Relaxed surfaces of Cr2Te2S (Pbcn)

Miller indices refer to the conventional cell with roughly a = 9.8 Å, b = 6.5 Å, c = 6.7 Å. A slab's termination, or an adsorbate's site, needn't be the most stable one. Unless it was free, the lattice is the bulk crystal's, which may come from another functional.

A (100) slab (16 Cr, 8 S and 16 Te atoms, net moment 48 μB), relaxed in r2SCAN+rVV10:
40
Lattice="6.6383 0 0 0 6.62 0 0 0 32.1363" pbc="T T F"
Te 3.995 2.626 7.073
Te 0.676 3.994 7.073
Cr 6.367 1.6 7.926
Cr 3.048 5.021 7.926
S 1.642 0.308 8.597
S 4.961 6.312 8.597
Cr 3.537 1.505 9.529
Cr 0.218 5.115 9.529
Te 5.943 2.654 10.3
Te 2.624 3.966 10.3
Te 2.664 0.694 12.034
Te 5.983 5.926 12.034
Cr 0.224 1.795 12.722
Cr 3.543 4.825 12.722
S 4.997 3.032 13.613
S 1.678 3.588 13.613
Cr 3.134 1.799 14.498
Cr 6.453 4.821 14.498
Te 0.69 0.695 15.169
Te 4.009 5.925 15.169
Te 4.009 2.615 16.967
Te 0.69 4.005 16.967
Cr 6.453 1.511 17.638
Cr 3.134 5.109 17.638
S 1.678 0.278 18.524
S 4.997 6.342 18.524
Cr 3.543 1.515 19.415
Cr 0.224 5.105 19.415
Te 5.983 2.616 20.102
Te 2.664 4.004 20.102
Te 2.624 0.656 21.836
Te 5.943 5.964 21.836
Cr 0.218 1.805 22.607
Cr 3.537 4.815 22.607
S 4.961 3.002 23.539
S 1.642 3.618 23.539
Cr 3.048 1.71 24.211
Cr 6.367 4.91 24.211
Te 0.676 0.684 25.064
Te 3.995 5.936 25.064

A (101) slab (16 Cr, 8 S and 16 Te atoms, net moment 52 μB), relaxed in r2SCAN+rVV10:
40
Lattice="6.62 0 0 0 11.8631 0 0 0 24.6692" pbc="T T F"
Te 6.509 1.969 7.662
Te 3.428 4.457 7.751
Te 5.646 10.374 7.851
S 3.219 0.859 8.064
S 0.085 6.696 8.224
Cr 6.066 4.468 8.407
Cr 1.327 11.51 8.424
Cr 5.024 8.125 9.046
Te 2.484 9.149 9.112
Cr 2.103 2.523 9.219
Cr 4.92 0.59 9.632
Te 3.723 5.948 10.111
Cr 1.258 6.966 10.286
Te 0.727 0.49 10.911
Te 0.562 4.35 10.869
S 3.783 2.434 10.96
S 6.222 8.495 11.006
Cr 1.564 9.857 11.611
Te 4.029 10.991 11.954
Cr 4.735 4.246 12.173
Cr 1.885 2.464 12.497
Te 2.591 7.582 12.716
Cr 5.056 8.716 13.058
S 2.837 4.276 13.709
S 0.398 10.078 13.663
Te 6.058 2.36 13.8
Te 5.893 6.22 13.758
Cr 5.362 11.607 14.383
Te 2.897 0.761 14.558
Cr 1.7 6.12 15.037
Cr 4.517 4.187 15.45
Te 4.136 9.424 15.557
Cr 1.596 10.448 15.624
Cr 5.293 7.063 16.245
Cr 0.554 2.242 16.263
S 6.535 0.014 16.445
S 3.401 5.851 16.605
Te 0.974 8.199 16.818
Te 3.192 2.253 16.918
Te 0.111 4.741 17.008

A (011) slab (24 Cr, 12 S and 24 Te atoms, net moment 72 μB), relaxed in r2SCAN+rVV10:
60
Lattice="9.375 0 0 0 9.832 0 0 0 28.7326" pbc="T T F"
Te 5.87 3.317 7.229
S 6.38 9.775 7.332
Cr 4.308 1.044 7.667
Te 1.7 1.71 8.296
Te 3.44 8.387 8.277
Cr 7.333 1.587 8.688
Te 7.079 6.405 9.241
Cr 5.917 8.794 9.412
S 3.676 5.043 9.5
Cr 1.197 9.114 9.631
Cr 1.632 3.948 9.839
Cr 5.767 4.14 9.833
S 8.173 9.646 9.994
Te 4.885 1.606 10.138
Te 0.958 6.481 10.642
Te 8.476 3.234 10.66
Cr 3.459 5.752 11.741
Cr 7.919 5.776 11.799
Te 4.724 8.19 11.815
S 1.493 9.815 11.876
Cr 8.565 0.802 12.113
S 5.663 4.876 12.181
Te 2.432 3.285 12.295
Cr 3.663 0.799 12.416
Te 8.061 8.178 13.184
Te 6.198 1.484 13.287
S 8.398 4.821 14.041
Te 2.3 6.41 14.108
Cr 1.219 8.884 14.131
Cr 6.123 3.959 14.378
Cr 5.666 8.875 14.355
Te 0.114 1.494 14.625
Cr 1.196 3.968 14.601
S 3.392 9.736 14.692
Te 5.592 6.4 15.446
Te 3.729 3.262 15.549
Cr 8.126 5.715 16.317
Te 9.358 8.201 16.438
Cr 3.224 5.718 16.619
S 6.127 9.792 16.552
Cr 3.871 0.86 16.933
Te 7.066 3.274 16.917
S 0.921 4.899 16.857
Cr 8.331 0.836 16.991
Te 1.457 1.565 18.091
Te 3.314 8.15 18.073
Te 6.905 6.522 18.595
S 3.617 4.73 18.738
Cr 0.782 8.864 18.893
Cr 6.023 9.056 18.9
Cr 1.217 4.198 19.102
S 8.114 0.127 19.232
Cr 5.873 3.878 19.32
Te 4.71 1.489 19.492
Cr 4.456 6.503 20.045
Te 0.715 6.626 20.436
Te 8.35 3.471 20.455
Cr 7.482 5.96 21.066
S 5.41 4.859 21.401
Te 5.92 8.233 21.504

A (102) slab (32 Cr, 16 S and 32 Te atoms, net moment 96 μB), relaxed in r2SCAN+rVV10:
80
Lattice="6.62 0 0 0 20.7542 0 0 0 26.8591" pbc="T T F"
S 0.194 1.882 7.368
Te 5.585 5.446 7.952
Te 1.35 15.634 8.082
Te 3.794 0.465 8.402
Cr 5.127 2.834 8.422
Te 2.699 11.107 8.512
Te 4.656 14.236 8.574
Te 2.506 3.777 8.735
S 3.025 7.634 8.673
S 3.7 17.863 8.734
Cr 1.331 6.165 8.76
Cr 5.674 16.749 8.814
Te 0.455 19.315 8.806
Te 6.112 9.185 8.856
Cr 1.363 1.293 9.266
Cr 5.122 11.637 9.454
Cr 2.257 13.621 9.564
Cr 4.797 7.074 10.116
Cr 1.856 9.006 10.182
Cr 1.906 17.382 10.181
Cr 4.739 19.357 10.207
S 6.255 2.629 10.406
S 0.316 12.868 10.506
Cr 1.499 3.902 11.309
Te 0.64 6.57 11.292
Cr 5.238 14.283 11.361
Te 6.062 16.9 11.4
Te 2.621 1.471 11.774
Te 3.98 4.91 11.84
S 3.661 8.456 11.816
Te 2.713 15.243 11.809
S 2.971 18.798 11.839
Te 3.957 11.91 11.876
Te 5.962 20.592 12.318
Cr 5.065 2.452 12.443
Te 0.634 10.177 12.364
Cr 1.476 12.733 12.569
S 0.3 3.723 13.377
Cr 1.854 8.009 13.407
Cr 4.799 18.381 13.431
Cr 1.821 20.182 13.428
Cr 4.766 9.8 13.452
S 6.32 14.086 13.482
Cr 5.144 5.076 14.29
Cr 1.555 15.357 14.416
Te 5.986 7.632 14.495
Te 0.658 17.971 14.541
Te 2.663 5.899 14.983
S 2.959 9.352 15.043
Te 2.64 12.898 15.019
S 3.649 19.765 15.02
Te 3.907 2.566 15.051
Te 3.999 16.338 15.086
Te 0.558 0.909 15.459
Cr 1.382 3.526 15.498
Te 5.98 11.239 15.568
Cr 5.121 13.906 15.55
S 6.304 4.941 16.354
S 0.365 15.179 16.453
Cr 4.714 0.426 16.678
Cr 4.764 8.802 16.677
Cr 1.823 10.734 16.743
Cr 1.881 19.205 16.652
Cr 4.363 4.188 17.295
Cr 1.498 6.171 17.405
Cr 5.258 16.515 17.593
Cr 0.946 1.06 18.045
Te 0.508 8.623 18.003
Cr 5.289 11.644 18.099
Te 4.114 14.031 18.124
Te 6.165 19.248 18.053
S 2.92 20.699 18.125
S 3.595 10.174 18.186
Te 1.964 3.572 18.285
Te 3.921 6.701 18.347
Cr 1.493 14.975 18.438
Te 2.826 17.344 18.457
Te 5.27 2.174 18.777
Te 1.035 12.363 18.907
S 6.426 15.927 19.491
